Relaxed point defects in AgC2N3 (P3121)

Each is one defect in a periodic cell, named by the atoms that it adds and removes. Nearby atoms may have rearranged, and its site needn't be the most stable one. Unless it was free, the lattice is the bulk crystal's, which may come from another functional.

One interstitial O atom (Ag21C42N63O, atomic moments summing to 1.6 μB), loosely relaxed in r2SCAN+rVV10:
127
Lattice="-8.5366 2.9572 0 -6.8293 -5.9143 0 -1.7073 -2.9572 23.8001" pbc="T T T"
Ag -12.515 -3.788 0.038
Ag -3.873 -0.869 0.045
Ag -9.089 -4.051 0.109
Ag -5.714 -3.926 0.07
Ag -7.296 -0.89 0.079
Ag -11.025 -0.762 0.253
N -9.005 -1.987 1.089
N -6.074 -1.294 1.703
N -8.218 1.355 1.671
N -8.027 -4.697 1.752
N -11.465 -4.21 1.753
N -13.387 -1.518 1.845
N -2.992 -1.286 1.843
O -10.512 -1.011 2.321
C -9.432 -1.673 2.351
C -5.919 -1.605 2.826
C -7.834 1.218 2.773
C -7.729 -4.763 2.885
C -11.18 -4.5 2.854
C -13.027 -1.725 2.941
C -2.668 -1.487 2.951
N -8.77 -2.029 3.46
N -7.291 0.919 3.895
N -10.768 -4.953 3.981
N -5.627 -2.076 3.979
N -7.292 -5.034 4.056
N -12.573 -2.113 4.076
N -2.206 -1.837 4.09
C -9.095 -1.546 4.616
C -7.488 1.451 5.045
C -10.894 -4.378 5.123
C -7.442 -4.375 5.144
C -5.73 -1.457 5.101
C -12.614 -1.473 5.185
C -2.345 -1.3 5.236
N -9.232 -1.191 5.728
N -14.394 -4.109 6.161
N -10.939 -3.996 6.228
N -7.499 -3.912 6.219
N -5.768 -1.036 6.192
N -12.594 -1.029 6.27
N -2.369 -0.959 6.361
Ag -9.249 -0.223 7.576
Ag -14.346 -2.991 7.885
Ag -10.87 -2.933 7.959
Ag -7.533 -2.862 7.97
Ag -4.018 -2.895 7.997
Ag -5.795 -0.004 7.954
Ag -9.182 -5.77 8.073
N -9.236 0.869 9.378
N -5.783 -4.832 9.613
N -12.656 -4.839 9.697
N -10.922 -1.908 9.718
N -4.036 -1.825 9.742
N -9.192 -4.753 9.832
N -7.48 -1.888 9.763
C -9.202 1.297 10.473
C -5.776 -4.445 10.721
C -12.607 -4.417 10.789
C -10.91 -1.485 10.809
C -4.052 -1.413 10.838
C -9.175 -4.36 10.934
C -7.464 -1.471 10.856
N -7.368 -6.949 11.587
N -5.682 -3.864 11.862
N -12.473 -3.813 11.915
N -10.815 -0.869 11.932
N -7.353 -0.869 11.986
N -3.994 -0.808 11.97
N -9.067 -3.782 12.076
C -7.804 -7.262 12.753
C -6.136 -4.28 12.99
C -12.941 -4.209 13.045
C -11.263 -1.266 13.068
C -7.82 -1.256 13.117
C -4.419 -1.258 13.094
C -9.543 -4.205 13.191
N -8.121 -7.394 13.875
N -6.478 -4.521 14.085
N -13.29 -4.439 14.139
N -11.598 -1.489 14.169
N -8.165 -1.472 14.217
N -4.736 -1.536 14.188
N -9.897 -4.462 14.278
Ag -2.135 -1.949 15.701
Ag -7.363 -5.046 15.867
Ag -14.216 -4.943 15.889
Ag -5.703 -2.066 15.91
Ag -12.533 -2.024 15.915
Ag -9.123 -1.999 15.948
Ag -10.851 -5.023 15.993
N -3.071 -2.502 17.472
N -15.102 -5.508 17.642
N -11.759 -5.589 17.728
N -8.264 -5.51 17.658
N -13.42 -2.555 17.685
N -10.054 -2.581 17.678
N -6.641 -2.582 17.65
C -3.457 -2.688 18.565
C -15.493 -5.702 18.728
C -6.997 -2.775 18.749
C -12.134 -5.751 18.826
C -8.643 -5.698 18.751
C -13.776 -2.754 18.784
C -10.417 -2.778 18.775
N -4.051 -2.887 19.686
N -9.262 -0.005 19.844
N -9.227 -5.898 19.878
N -5.805 -5.925 19.916
N -10.985 -3.004 19.905
N -7.557 -2.985 19.886
N -12.712 -5.917 19.96
C -3.52 -3.125 20.831
C -8.671 -6.097 21.017
C -13.766 -3.188 21.044
C -10.39 -3.161 21.032
C -6.964 -3.191 21.005
C -8.711 -0.205 20.986
C -12.131 -6.199 21.072
N -3.199 -3.344 21.938
N -11.757 -6.468 22.149
N -8.321 -6.278 22.122
N -13.393 -3.398 22.134
N -6.574 -3.387 22.093
N -9.983 -3.294 22.123
N -8.374 -0.397 22.093
Ag -10.892 -0.975 23.735

One interstitial O atom (Ag21C42N63O, charge +2), loosely relaxed in r2SCAN+rVV10:
127
Lattice="-8.5366 2.9572 0 -6.8293 -5.9143 0 -1.7073 -2.9572 23.8001" pbc="T T T"
Ag -12.521 -3.851 0.035
Ag -5.589 -3.944 0.005
Ag -7.383 -1.082 0.037
Ag -3.816 -0.762 0.043
Ag -9.02 -3.989 0.16
Ag -10.898 -0.521 0.353
N -9.272 -1.985 0.991
N -6.117 -1.385 1.613
N -8.109 1.448 1.591
N -7.831 -4.558 1.682
N -11.458 -4.229 1.759
N -13.137 -1.435 1.756
N -2.983 -1.111 1.863
C -9.44 -1.647 2.308
O -10.265 -0.662 2.329
C -7.805 1.256 2.711
C -7.65 -4.705 2.836
C -6.013 -1.653 2.76
C -11.199 -4.49 2.875
C -12.855 -1.659 2.875
C -2.758 -1.369 2.987
N -8.885 -2.174 3.394
N -5.777 -2.098 3.93
N -7.356 0.888 3.852
N -7.331 -5.056 4.018
N -10.805 -4.922 4.015
N -12.451 -2.057 4.023
N -2.462 -1.825 4.139
C -9.115 -1.619 4.548
C -5.805 -1.462 5.049
C -7.513 1.442 5.001
C -7.446 -4.396 5.116
C -12.571 -1.448 5.148
C -10.936 -4.347 5.157
C -2.451 -1.274 5.286
N -9.198 -1.212 5.647
N -14.403 -4.113 6.116
N -5.764 -1.03 6.136
N -7.501 -3.932 6.19
N -12.615 -1.025 6.24
N -10.981 -3.968 6.263
N -2.374 -0.933 6.407
Ag -9.27 -0.293 7.53
Ag -14.389 -3.014 7.86
Ag -5.876 -0.072 7.944
Ag -4.069 -2.961 8.007
Ag -10.964 -2.933 8.009
Ag -7.583 -2.92 7.972
Ag -9.232 -5.802 8.147
N -9.294 0.841 9.31
N -5.829 -4.842 9.583
N -12.734 -4.857 9.663
N -7.515 -1.906 9.746
N -4.08 -1.829 9.715
N -10.98 -1.898 9.752
N -9.262 -4.719 9.855
C -9.239 1.256 10.413
C -5.823 -4.466 10.696
C -12.66 -4.449 10.761
C -7.514 -1.492 10.843
C -4.092 -1.422 10.816
C -10.978 -1.492 10.851
C -9.22 -4.358 10.969
N -7.398 -6.993 11.525
N -5.732 -3.89 11.838
N -12.516 -3.848 11.886
N -4.028 -0.821 11.948
N -10.894 -0.887 11.979
N -7.412 -0.892 11.973
N -9.102 -3.798 12.117
C -7.796 -7.307 12.705
C -12.942 -4.259 13.027
C -6.135 -4.325 12.978
C -11.288 -1.313 13.122
C -7.831 -1.296 13.116
C -4.419 -1.286 13.078
C -9.543 -4.245 13.235
N -8.088 -7.436 13.834
N -6.427 -4.585 14.084
N -13.261 -4.499 14.128
N -11.57 -1.561 14.235
N -4.701 -1.582 14.177
N -8.122 -1.534 14.229
N -9.88 -4.516 14.325
Ag -2.071 -1.979 15.678
Ag -7.326 -5.1 15.864
Ag -14.148 -4.988 15.896
Ag -5.687 -2.078 15.898
Ag -9.155 -2.048 15.933
Ag -12.574 -2.07 15.958
Ag -10.806 -5.096 16.054
N -3.025 -2.512 17.449
N -15.049 -5.521 17.649
N -6.625 -2.574 17.645
N -8.22 -5.509 17.676
N -10.04 -2.576 17.706
N -11.714 -5.62 17.803
N -13.408 -2.565 17.768
C -3.42 -2.671 18.544
C -15.454 -5.699 18.733
C -6.971 -2.774 18.746
C -8.601 -5.692 18.769
C -10.394 -2.791 18.801
C -12.092 -5.755 18.903
C -13.744 -2.773 18.87
N -4.021 -2.845 19.667
N -9.233 0.015 19.847
N -9.19 -5.887 19.896
N -10.953 -3.016 19.938
N -7.522 -2.991 19.887
N -5.747 -5.957 20.016
N -12.665 -5.879 20.047
C -3.505 -3.054 20.821
C -8.657 -6.041 21.048
C -6.943 -3.179 21.013
C -8.698 -0.181 20.994
C -13.692 -3.17 21.138
C -10.382 -3.153 21.073
C -12.101 -6.18 21.158
N -3.209 -3.245 21.943
N -15.214 -6.279 22.112
N -6.576 -3.366 22.113
N -11.754 -6.488 22.236
N -8.347 -6.175 22.177
N -13.31 -3.344 22.234
N -10.011 -3.217 22.189
Ag -10.794 -0.895 23.667

One interstitial O atom (Ag21C42N63O, charge -1, atomic moments summing to 0.8 μB), loosely relaxed in r2SCAN+rVV10:
127
Lattice="-8.5366 2.9572 0 -6.8293 -5.9143 0 -1.7073 -2.9572 23.8001" pbc="T T T"
Ag -12.519 -3.871 0.041
Ag -9.154 -4.027 0.137
Ag -5.808 -3.948 0.103
Ag -7.43 -0.95 0.123
Ag -3.949 -0.863 0.072
Ag -11.079 -0.78 0.329
N -9.182 -1.975 1.213
N -6.125 -1.399 1.731
N -8.273 1.321 1.714
N -8.05 -4.747 1.762
N -11.583 -4.292 1.812
N -13.473 -1.588 1.869
N -3.073 -1.257 1.889
C -9.583 -1.671 2.427
O -10.662 -0.977 2.452
C -7.888 1.175 2.813
C -7.776 -4.782 2.901
C -11.264 -4.546 2.909
C -5.961 -1.67 2.86
C -13.112 -1.783 2.966
C -2.719 -1.461 2.986
N -8.932 -2.065 3.564
N -7.345 0.882 3.938
N -10.837 -4.97 4.044
N -5.656 -2.107 4.031
N -7.355 -5.032 4.087
N -12.691 -2.168 4.116
N -2.222 -1.777 4.121
C -9.199 -1.549 4.702
C -5.773 -1.474 5.137
C -7.539 1.433 5.076
C -10.947 -4.372 5.172
C -7.511 -4.36 5.162
C -12.698 -1.503 5.207
C -2.389 -1.271 5.271
N -9.309 -1.174 5.82
N -14.444 -4.112 6.189
N -7.568 -3.908 6.245
N -5.811 -1.043 6.228
N -10.985 -3.985 6.278
N -12.667 -1.052 6.291
N -2.433 -0.965 6.409
Ag -9.262 -0.1 7.596
Ag -14.367 -2.898 7.854
Ag -4.01 -2.795 7.947
Ag -10.84 -2.747 7.913
Ag -7.574 -2.702 7.913
Ag -5.795 0.112 7.924
Ag -9.181 -5.638 8.039
N -9.221 0.956 9.408
N -5.775 -4.765 9.596
N -12.626 -4.754 9.686
N -10.908 -1.82 9.734
N -7.46 -1.802 9.744
N -4.012 -1.753 9.712
N -9.166 -4.66 9.82
C -9.186 1.39 10.5
C -5.762 -4.37 10.699
C -12.582 -4.336 10.779
C -10.9 -1.401 10.826
C -7.438 -1.384 10.837
C -4.023 -1.337 10.807
C -9.15 -4.265 10.921
N -7.35 -6.856 11.615
N -5.664 -3.787 11.841
N -12.452 -3.739 11.911
N -3.959 -0.734 11.942
N -10.811 -0.792 11.956
N -7.321 -0.785 11.969
N -9.044 -3.688 12.065
C -7.782 -7.187 12.778
C -6.108 -4.215 12.968
C -12.913 -4.149 13.038
C -11.248 -1.21 13.088
C -7.78 -1.181 13.1
C -4.378 -1.197 13.062
C -9.508 -4.131 13.177
N -8.096 -7.334 13.898
N -6.443 -4.467 14.063
N -13.257 -4.388 14.132
N -4.693 -1.487 14.154
N -11.577 -1.45 14.188
N -8.119 -1.403 14.2
N -9.853 -4.405 14.262
Ag -2.093 -1.93 15.72
Ag -7.295 -5.019 15.853
Ag -14.162 -4.908 15.893
Ag -12.488 -2.016 15.943
Ag -9.053 -1.963 15.928
Ag -5.625 -2.044 15.886
Ag -10.784 -5.001 15.976
N -3.041 -2.561 17.458
N -8.219 -5.555 17.617
N -15.07 -5.549 17.615
N -10.022 -2.631 17.606
N -6.59 -2.638 17.59
N -11.726 -5.653 17.664
N -13.383 -2.621 17.691
C -3.417 -2.761 18.555
C -8.592 -5.765 18.71
C -10.372 -2.842 18.708
C -6.934 -2.842 18.693
C -8.619 0.147 18.704
C -12.095 -5.817 18.765
C -13.724 -2.831 18.795
N -4.008 -2.975 19.67
N -9.178 -5.995 19.826
N -10.933 -3.092 19.831
N -7.492 -3.071 19.823
N -9.209 -0.106 19.813
N -12.674 -5.993 19.893
N -5.749 -6.021 19.922
C -3.471 -3.248 20.81
C -6.894 -3.271 20.946
C -12.087 -6.297 21.002
C -8.627 -6.195 20.972
C -10.313 -3.242 20.954
C -8.65 -0.287 20.958
C -13.721 -3.266 21.062
N -3.135 -3.504 21.901
N -6.487 -3.468 22.024
N -9.864 -3.383 22.024
N -11.694 -6.593 22.063
N -8.274 -6.389 22.07
N -8.293 -0.467 22.057
N -13.361 -3.464 22.159
Ag -10.947 -1.046 23.768

One interstitial O atom (Ag21C42N63O, charge +1, atomic moments summing to 0.8 μB), loosely relaxed in r2SCAN+rVV10:
127
Lattice="-8.5366 2.9572 0 -6.8293 -5.9143 0 -1.7073 -2.9572 23.8001" pbc="T T T"
Ag -5.583 -3.946 0.005
Ag -12.515 -3.841 0.038
Ag -7.394 -1.066 0.045
Ag -9.006 -3.991 0.149
Ag -3.842 -0.764 0.062
Ag -10.895 -0.502 0.356
N -9.295 -1.995 0.996
N -6.137 -1.392 1.629
N -8.12 1.444 1.597
N -7.812 -4.551 1.675
N -11.461 -4.241 1.762
N -13.13 -1.433 1.758
N -2.976 -1.109 1.868
C -9.446 -1.649 2.316
O -10.266 -0.661 2.338
C -7.802 1.253 2.713
C -7.64 -4.706 2.83
C -6.012 -1.661 2.771
C -11.195 -4.497 2.878
C -12.849 -1.658 2.877
C -2.745 -1.367 2.99
N -8.882 -2.175 3.394
N -7.338 0.885 3.848
N -5.757 -2.108 3.937
N -7.33 -5.065 4.01
N -10.795 -4.929 4.015
N -12.446 -2.061 4.024
N -2.432 -1.821 4.137
C -9.115 -1.622 4.552
C -7.502 1.437 4.998
C -7.441 -4.403 5.109
C -5.798 -1.47 5.055
C -12.566 -1.449 5.148
C -10.923 -4.354 5.158
C -2.433 -1.273 5.288
N -9.209 -1.219 5.65
N -14.393 -4.112 6.111
N -5.783 -1.037 6.141
N -7.496 -3.938 6.181
N -12.613 -1.025 6.238
N -10.968 -3.972 6.262
N -2.369 -0.931 6.408
Ag -9.261 -0.306 7.543
Ag -14.36 -3.056 7.881
Ag -10.918 -2.964 8.027
Ag -7.549 -2.957 7.982
Ag -4.062 -2.973 8.019
Ag -5.847 -0.076 7.951
Ag -9.209 -5.799 8.15
N -9.274 0.843 9.316
N -5.83 -4.843 9.579
N -12.709 -4.854 9.668
N -10.975 -1.891 9.749
N -7.518 -1.907 9.738
N -4.078 -1.829 9.722
N -9.251 -4.721 9.863
C -9.234 1.263 10.416
C -5.819 -4.467 10.692
C -12.649 -4.442 10.766
C -10.967 -1.486 10.848
C -7.504 -1.495 10.835
C -4.087 -1.425 10.823
C -9.217 -4.355 10.975
N -7.404 -6.983 11.528
N -5.729 -3.888 11.833
N -12.51 -3.841 11.891
N -10.884 -0.882 11.976
N -7.403 -0.89 11.963
N -4.027 -0.824 11.955
N -9.096 -3.797 12.123
C -7.807 -7.297 12.707
C -12.944 -4.251 13.029
C -6.148 -4.317 12.97
C -11.298 -1.304 13.115
C -7.833 -1.286 13.105
C -4.425 -1.288 13.084
C -9.552 -4.241 13.238
N -8.095 -7.428 13.837
N -6.459 -4.571 14.071
N -13.261 -4.495 14.13
N -4.717 -1.581 14.181
N -11.603 -1.549 14.221
N -8.145 -1.51 14.213
N -9.883 -4.519 14.327
Ag -2.12 -1.983 15.659
Ag -7.341 -5.097 15.856
Ag -14.2 -4.986 15.872
Ag -5.713 -2.094 15.893
Ag -9.131 -2.033 15.934
Ag -10.868 -5.1 16.023
Ag -12.578 -2.082 15.952
N -3.033 -2.502 17.457
N -15.058 -5.506 17.651
N -8.216 -5.516 17.676
N -10.029 -2.579 17.695
N -6.62 -2.576 17.661
N -11.728 -5.606 17.802
N -13.403 -2.561 17.769
C -3.43 -2.665 18.549
C -15.464 -5.693 18.733
C -8.605 -5.693 18.766
C -10.394 -2.776 18.789
C -6.975 -2.774 18.758
C -12.106 -5.751 18.899
C -13.743 -2.766 18.87
N -4.03 -2.841 19.675
N -9.241 0.015 19.849
N -9.195 -5.884 19.895
N -10.964 -2.993 19.923
N -7.534 -2.99 19.897
N -12.676 -5.883 20.045
N -5.748 -5.946 20.016
C -3.508 -3.052 20.825
C -8.656 -6.052 21.041
C -6.95 -3.18 21.021
C -8.698 -0.183 20.992
C -13.693 -3.162 21.137
C -10.394 -3.149 21.056
C -12.105 -6.182 21.153
N -3.207 -3.245 21.945
N -15.207 -6.284 22.107
N -6.577 -3.366 22.119
N -11.751 -6.482 22.231
N -8.336 -6.194 22.166
N -13.311 -3.336 22.234
N -10.026 -3.243 22.169
Ag -10.781 -0.89 23.666

One interstitial P atom (Ag21C42N63P, charge -3), loosely relaxed in r2SCAN+rVV10:
127
Lattice="-8.5366 2.9572 0 -6.8293 -5.9143 0 -1.7073 -2.9572 23.8001" pbc="T T T"
Ag -9.014 -3.885 0.199
Ag -4.111 -0.988 0.206
Ag -5.545 -3.628 0.27
Ag -7.439 -0.865 0.32
Ag -1.052 -0.84 0.274
Ag -11.214 -0.595 0.308
Ag -12.711 -3.346 0.382
N -7.816 1.4 1.529
N -11.165 -4.557 1.61
N -9.615 -1.604 1.584
N -5.956 -1.637 1.552
N -2.572 -1.597 1.631
N -7.852 -4.467 1.849
N -12.923 -1.659 1.801
C -9.546 -1.899 2.723
C -7.615 1.408 2.695
C -11.063 -4.78 2.764
C -5.768 -1.764 2.793
C -2.764 -1.802 2.859
C -7.554 -4.546 2.981
C -12.765 -1.29 2.994
P -4.318 -2.477 3.647
N -6.699 -1.42 3.817
N -9.448 -2.39 3.905
N -1.812 -1.556 3.882
N -7.181 1.354 3.884
N -4.029 0.721 3.961
N -12.429 -2.127 4.084
N -7.056 -4.711 4.15
C -9.448 -1.758 5.015
C -6.352 -1.37 5.023
C -11.043 -4.642 5.093
C -2.187 -1.46 5.086
C -7.592 1.572 5.052
C -7.516 -4.379 5.29
C -12.621 -1.712 5.263
N -9.455 -1.358 6.124
N -11.134 -4.359 6.238
N -6.175 -1.286 6.217
N -7.795 1.69 6.216
N -2.404 -1.352 6.264
N -7.808 -4.165 6.417
N -12.782 -1.493 6.438
Ag -4.312 -2.394 7.403
Ag -9.319 0.162 7.615
Ag -11.14 -2.826 7.71
Ag -14.43 -2.728 7.733
Ag -6.017 0.206 7.734
Ag -9.327 -5.765 7.766
Ag -7.611 -2.457 7.774
N -4.256 -1.874 9.534
N -9.32 1.059 9.526
N -12.787 -4.794 9.616
N -9.367 -4.796 9.633
N -5.974 -4.779 9.617
N -11.03 -1.878 9.571
N -7.67 -1.832 9.776
C -4.187 -1.477 10.634
C -9.261 1.485 10.614
C -12.707 -4.401 10.715
C -9.299 -4.404 10.732
C -5.891 -4.383 10.714
C -10.966 -1.448 10.655
C -7.59 -1.414 10.863
N -7.411 -6.788 11.752
N -10.81 -0.851 11.792
N -4.024 -0.909 11.788
N -12.529 -3.832 11.86
N -9.146 -3.842 11.887
N -5.722 -3.825 11.868
N -7.428 -0.836 12.01
C -7.819 -7.21 12.891
C -11.228 -1.269 12.929
C -4.43 -1.32 12.931
C -9.575 -4.276 13.014
C -6.154 -4.256 12.995
C -12.958 -4.233 12.999
C -7.85 -1.282 13.134
N -8.111 -7.454 14.001
N -4.718 -1.552 14.046
N -11.533 -1.513 14.035
N -13.265 -4.458 14.109
N -9.885 -4.535 14.115
N -6.466 -4.514 14.097
N -8.155 -1.561 14.232
Ag -12.331 -2.036 15.833
Ag -2.087 -2.04 15.806
Ag -10.681 -5.052 15.921
Ag -14.07 -5.002 15.906
Ag -7.291 -5.044 15.895
Ag -5.527 -2.073 15.854
Ag -9.013 -2.096 15.997
N -14.938 -5.643 17.644
N -6.416 -2.669 17.605
N -13.241 -2.642 17.558
N -2.967 -2.626 17.556
N -11.541 -5.619 17.683
N -8.144 -5.608 17.667
N -9.881 -2.689 17.736
C -13.62 -2.796 18.66
C -6.78 -2.814 18.715
C -3.331 -2.79 18.662
C -11.904 -5.789 18.788
C -8.486 -5.764 18.781
C -10.248 -2.838 18.843
C -8.47 0.122 18.755
N -5.675 -5.923 19.778
N -7.355 -2.978 19.843
N -3.906 -2.985 19.786
N -12.483 -5.982 19.91
N -9.046 -5.937 19.917
N -9.046 -0.04 19.881
N -10.841 -3.011 19.958
C -13.647 -3.216 20.919
C -3.326 -3.129 20.938
C -6.781 -3.167 20.991
C -8.485 -0.287 21.027
C -11.916 -6.16 21.06
C -8.472 -6.131 21.064
C -10.311 -3.174 21.128
N -13.26 -3.462 21.993
N -2.915 -3.263 22.023
N -11.534 -6.332 22.15
N -6.39 -3.34 22.079
N -8.101 -0.529 22.103
N -8.099 -6.32 22.155
N -9.984 -3.329 22.239

One interstitial P atom (Ag21C42N63P, charge -1), loosely relaxed in r2SCAN+rVV10:
127
Lattice="-8.5366 2.9572 0 -6.8293 -5.9143 0 -1.7073 -2.9572 23.8001" pbc="T T T"
Ag -7.712 -0.577 0.301
P -13.312 -1.763 0.53
N -9.744 -1.564 1.705
N -4.818 1.015 1.738
N -8.313 1.274 1.732
N -8.426 -4.573 1.818
N -6.573 -1.686 1.797
N -3.003 -1.705 1.826
N -13.215 -1.854 2.201
C -9.542 -1.818 2.835
C -7.896 1.152 2.828
C -8.005 -4.774 2.892
C -2.696 -1.911 2.934
C -6.204 -1.837 2.904
C -4.477 0.952 2.86
C -12.889 -1.92 3.328
N -7.481 -5.143 4.01
N -9.215 -2.24 4.008
N -5.711 -2.185 4.043
N -4.01 0.669 4.026
N -7.342 0.855 3.955
N -10.817 0.678 4.102
N -12.542 -2.21 4.515
C -10.913 -4.618 5.136
C -7.53 -4.519 5.129
C -9.27 -1.615 5.126
C -7.54 1.369 5.108
C -5.817 -1.569 5.161
C -2.372 -1.611 5.193
C -12.611 -1.508 5.578
N -10.884 -4.219 6.242
N -7.486 -4.086 6.221
N -9.26 -1.203 6.227
N -7.632 1.7 6.233
N -5.836 -1.15 6.257
N -2.387 -1.149 6.272
N -12.637 -1.063 6.666
Ag -14.351 -3.008 7.899
Ag -10.788 -3.007 7.909
Ag -7.45 -2.91 7.934
Ag -9.137 0.005 7.919
Ag -5.732 0.037 7.94
Ag -9.121 -5.864 7.956
Ag -3.96 -2.648 8.198
N -5.711 -4.763 9.568
N -10.82 -1.819 9.599
N -9.069 -4.763 9.701
N -12.53 -4.742 9.653
N -7.412 -1.806 9.682
N -9.09 1.11 9.676
N -3.929 -1.579 9.916
C -5.641 -4.308 10.646
C -12.526 -4.284 10.731
C -10.766 -1.395 10.692
C -9.057 -4.325 10.788
C -7.372 -1.396 10.781
C -9.112 1.536 10.769
C -3.962 -1.183 11.015
N -5.482 -3.672 11.75
N -12.445 -3.634 11.835
N -10.612 -0.788 11.812
N -7.342 -6.715 11.892
N -8.948 -3.696 11.901
N -7.228 -0.807 11.913
N -3.91 -0.594 12.154
C -5.956 -4.04 12.885
C -11.125 -1.139 12.937
C -7.801 -7.113 13.027
C -12.889 -4.045 12.971
C -9.438 -4.043 13.037
C -7.746 -1.159 13.038
C -4.378 -1.059 13.256
N -6.308 -4.244 13.981
N -11.513 -1.326 14.025
N -8.155 -7.335 14.123
N -13.228 -4.286 14.065
N -9.802 -4.219 14.137
N -8.138 -1.347 14.126
N -4.736 -1.355 14.331
Ag -7.24 -4.829 15.686
Ag -14.158 -4.825 15.819
Ag -12.387 -1.852 15.806
Ag -10.817 -4.707 15.874
Ag -2.229 -2.07 15.899
Ag -8.99 -1.929 15.923
Ag -5.702 -2.007 16.021
N -8.344 -5.647 17.217
N -15.218 -5.552 17.44
N -13.434 -2.587 17.424
N -11.863 -5.526 17.473
N -9.941 -2.684 17.613
N -3.23 -2.721 17.617
N -6.669 -2.671 17.701
C -8.774 -5.792 18.303
C -13.791 -2.821 18.52
C -12.139 -5.756 18.594
C -8.708 0.176 18.557
C -3.539 -2.881 18.741
C -10.313 -2.821 18.722
C -6.991 -2.968 18.79
N -9.407 -6.015 19.387
N -5.814 -6.073 19.632
N -12.651 -6.041 19.73
N -9.232 -0.025 19.705
N -10.905 -2.997 19.84
N -7.521 -3.323 19.9
N -4.063 -3.078 19.893
C -8.892 -5.96 20.571
C -8.576 -0.443 20.741
C -13.727 -3.228 20.761
C -12.075 -6.204 20.865
C -6.909 -3.423 21.029
C -3.48 -3.193 21.038
C -10.404 -3.113 21.025
N -8.566 -5.912 21.688
N -8.094 -0.86 21.721
N -13.247 -3.332 21.824
N -11.702 -6.365 21.965
N -6.475 -3.531 22.111
N -3.108 -3.322 22.146
N -10.099 -3.22 22.149
Ag -7.971 -5.953 23.702
Ag -12.67 -4.272 23.718
Ag -7.264 -1.071 23.741
Ag -10.173 -0.066 23.726
Ag -10.898 -7.001 23.764
Ag -5.514 -4.311 23.763

One interstitial P atom (Ag21C42N63P, charge +1), loosely relaxed in r2SCAN+rVV10:
127
Lattice="-8.5366 2.9572 0 -6.8293 -5.9143 0 -1.7073 -2.9572 23.8001" pbc="T T T"
Ag -3.847 -1.116 0.18
P -13.462 -2.529 0.7
N -7.623 2.097 1.457
N -6.257 -1.703 1.59
N -2.48 -1.579 1.73
N -9.762 -1.523 1.742
N -8.179 -4.407 1.76
N -4.601 0.955 1.779
N -12.945 -1.764 2.105
C -7.477 1.625 2.558
C -5.903 -1.847 2.7
C -7.771 -4.614 2.837
C -9.357 -1.709 2.829
C -2.319 -1.749 2.887
C -4.211 0.981 2.89
C -12.625 -1.794 3.247
N -7.246 1.039 3.634
N -7.225 -5.001 3.942
N -5.395 -2.124 3.85
N -8.802 -2.027 3.944
N -10.513 -5.093 4.051
N -10.564 0.839 4.073
N -12.114 -1.93 4.38
C -7.46 1.458 4.845
C -5.637 -1.507 4.957
C -7.35 -4.424 5.089
C -9.043 -1.51 5.097
C -10.738 -4.502 5.164
C -2.19 -1.485 5.181
C -12.433 -1.367 5.499
N -14.346 -4.163 5.971
N -5.766 -1.048 6.026
N -7.359 -4.022 6.19
N -9.164 -1.14 6.202
N -10.841 -4.084 6.256
N -2.276 -1.061 6.268
N -4.058 -3.904 6.573
Ag -14.439 -3.35 7.873
Ag -5.769 -0.121 7.854
Ag -9.159 -5.933 8.023
Ag -10.811 -3.053 8.024
Ag -7.411 -2.985 7.979
Ag -9.145 -0.184 8.013
Ag -4.089 -2.789 8.27
N -5.803 -4.926 9.441
N -12.63 -4.885 9.572
N -9.181 -4.786 9.726
N -7.492 -1.882 9.721
N -10.939 -1.821 9.679
N -9.167 1.04 9.677
N -4.011 -1.651 9.942
C -5.734 -4.493 10.533
C -12.631 -4.447 10.662
C -9.161 -4.364 10.82
C -7.464 -1.503 10.833
C -10.893 -1.442 10.79
C -9.202 1.465 10.771
C -4.054 -1.273 11.049
N -5.569 -3.864 11.635
N -12.557 -3.809 11.771
N -7.458 -6.772 11.883
N -9.054 -3.748 11.938
N -10.752 -0.873 11.93
N -7.333 -0.936 11.975
N -4.012 -0.701 12.194
C -6.043 -4.185 12.783
C -12.991 -4.192 12.919
C -7.883 -7.172 13.028
C -11.27 -1.25 13.045
C -9.523 -4.111 13.075
C -7.852 -1.275 13.102
C -4.478 -1.17 13.295
N -6.391 -4.344 13.888
N -13.317 -4.403 14.024
N -8.206 -7.393 14.134
N -11.661 -1.467 14.127
N -9.862 -4.302 14.181
N -8.238 -1.447 14.196
N -4.831 -1.472 14.371
Ag -7.29 -4.881 15.613
Ag -14.277 -4.868 15.779
Ag -10.964 -4.825 15.827
Ag -2.329 -2.107 15.863
Ag -12.582 -1.993 15.882
Ag -5.846 -2.099 16.049
Ag -9.134 -1.998 15.981
N -8.297 -5.487 17.289
N -11.909 -5.468 17.518
N -15.213 -5.424 17.525
N -3.28 -2.605 17.627
N -13.427 -2.515 17.675
N -10.002 -2.559 17.777
N -6.717 -2.575 17.828
C -8.771 -5.639 18.347
C -12.231 -5.662 18.627
C -15.591 -5.609 18.621
C -3.61 -2.73 18.745
C -5.296 -5.684 18.752
C -7.044 -2.864 18.912
C -10.418 -2.725 18.858
N -9.433 -5.842 19.43
N -12.757 -5.86 19.781
N -9.339 0.147 19.756
N -5.901 -5.901 19.865
N -4.155 -2.875 19.901
N -7.571 -3.197 20.039
N -11.038 -2.932 19.968
C -8.946 -5.823 20.608
C -8.814 -0.359 20.822
C -12.177 -6.096 20.891
C -13.936 -3.226 21.007
C -3.562 -2.971 21.033
C -10.591 -3.075 21.149
C -6.983 -3.29 21.168
N -8.669 -5.785 21.752
N -8.504 -0.829 21.854
N -11.826 -6.301 21.999
N -13.661 -3.475 22.126
N -3.173 -3.024 22.148
N -6.609 -3.391 22.282
N -10.381 -3.209 22.308
Ag -7.87 -7.03 23.201
Ag -13.571 -7.057 23.459
Ag -10.721 -6.916 23.709
Ag -9.073 -4.158 23.688
Ag -12.546 -4.186 23.758
Ag -11.152 -1.525 23.758
